Relaxed surfaces of Sm3NS3 (Pnma)

Miller indices refer to the conventional cell with roughly a = 12.2 Å, b = 3.9 Å, c = 13.0 Å. A slab's termination, or an adsorbate's site, needn't be the most stable one. Unless it was free, the lattice is the bulk crystal's, which may come from another functional.

A (100) slab (4 N, 12 S and 12 Sm atoms), relaxed in r2SCAN:
28
Lattice="3.9427 0 0 0 13.0389 0 0 0 27.0398" pbc="T T F"
S 0.986 10.476 7.69
Sm 2.957 8.426 8.048
S 0.986 6.537 8.647
S 2.957 1.379 9.429
Sm 2.957 11.453 9.552
Sm 2.957 4.56 9.934
N 2.957 9.165 10.081
N 0.986 3.906 10.95
Sm 0.986 8.447 11.108
Sm 0.986 1.661 11.272
S 0.986 11.665 11.555
S 2.957 6.386 12.049
Sm 0.986 4.694 13.097
S 2.957 2.519 13.216
S 0.986 9.039 13.824
Sm 2.957 11.214 13.943
S 0.986 12.906 14.991
S 2.957 5.146 15.485
Sm 2.957 8.18 15.767
Sm 2.957 1.927 15.932
N 2.957 10.425 16.09
N 0.986 2.646 16.959
Sm 0.986 11.079 17.106
Sm 0.986 4.934 17.488
S 0.986 7.899 17.611
S 2.957 0.017 18.392
Sm 0.986 1.907 18.991
S 2.957 3.957 19.35

A (001) slab (4 N, 12 S and 12 Sm atoms), relaxed in r2SCAN:
28
Lattice="3.9427 0 0 0 12.1643 0 0 0 28.3097" pbc="T T F"
S 2.957 7.49 7.823
S 2.957 11.013 9.136
Sm 0.986 8.599 9.29
Sm 0.986 0.708 9.397
Sm 2.957 5.564 9.73
S 2.957 2.742 9.914
N 0.986 6.493 10.365
N 0.986 0.486 11.547
S 2.957 8.787 11.677
Sm 0.986 2.643 12.33
Sm 2.957 11.554 12.251
Sm 0.986 7.037 12.52
S 2.957 4.97 12.785
S 2.957 1.64 14.012
S 0.986 10.524 14.298
S 0.986 7.195 15.525
Sm 2.957 5.127 15.789
Sm 2.957 9.521 15.979
Sm 0.986 0.611 16.059
S 0.986 3.377 16.632
N 2.957 11.678 16.762
N 2.957 5.672 17.944
S 0.986 9.422 18.396
Sm 0.986 6.6 18.58
Sm 2.957 11.456 18.912
Sm 2.957 3.565 19.019
S 0.986 1.152 19.174
S 0.986 4.674 20.486

A (101) slab (8 N, 24 S and 24 Sm atoms), relaxed in r2SCAN:
56
Lattice="3.9427 0 0 0 17.8321 0 0 0 33.826" pbc="T T F"
S 0.986 1.744 7.697
S 2.957 12.128 8.539
Sm 2.957 3.618 8.641
Sm 2.957 0.38 9.319
Sm 0.986 13.367 9.824
S 0.986 5.062 9.874
N 2.957 2.288 10.374
Sm 2.957 10.554 10.883
S 0.986 17.353 11.004
N 0.986 11.721 11.244
S 0.986 8.351 11.269
Sm 0.986 2.465 11.624
Sm 2.957 6.443 11.786
S 2.957 14.301 11.788
S 0.986 4.748 13.269
Sm 0.986 12.709 13.262
Sm 2.957 16.613 13.338
S 2.957 1.609 13.637
S 2.957 10.765 13.753
N 2.957 7.328 13.91
Sm 0.986 8.584 14.163
N 0.986 16.833 14.58
Sm 2.957 5.478 15.16
S 2.957 13.981 15.264
Sm 0.986 1.1 15.537
Sm 0.986 15.567 16.447
S 0.986 9.891 16.687
S 0.986 6.5 16.862
S 2.957 3.034 16.964
S 2.957 17.475 17.139
Sm 2.957 11.799 17.379
Sm 2.957 8.434 18.289
S 0.986 13.385 18.562
Sm 0.986 4.057 18.666
N 2.957 10.533 19.246
Sm 2.957 0.95 19.663
N 0.986 2.206 19.916
S 0.986 16.601 20.073
S 0.986 7.925 20.189
Sm 0.986 10.753 20.488
S 2.957 4.786 20.557
Sm 2.957 14.657 20.564
Sm 0.986 3.092 22.04
S 0.986 13.065 22.038
Sm 2.957 7.069 22.202
S 2.957 1.184 22.557
N 2.957 15.645 22.582
S 2.957 10.014 22.822
Sm 0.986 16.812 22.943
N 0.986 7.246 23.452
S 2.957 4.472 23.952
Sm 2.957 13.999 24.002
Sm 0.986 9.154 24.507
Sm 0.986 5.917 25.185
S 0.986 15.238 25.287
S 2.957 7.79 26.129
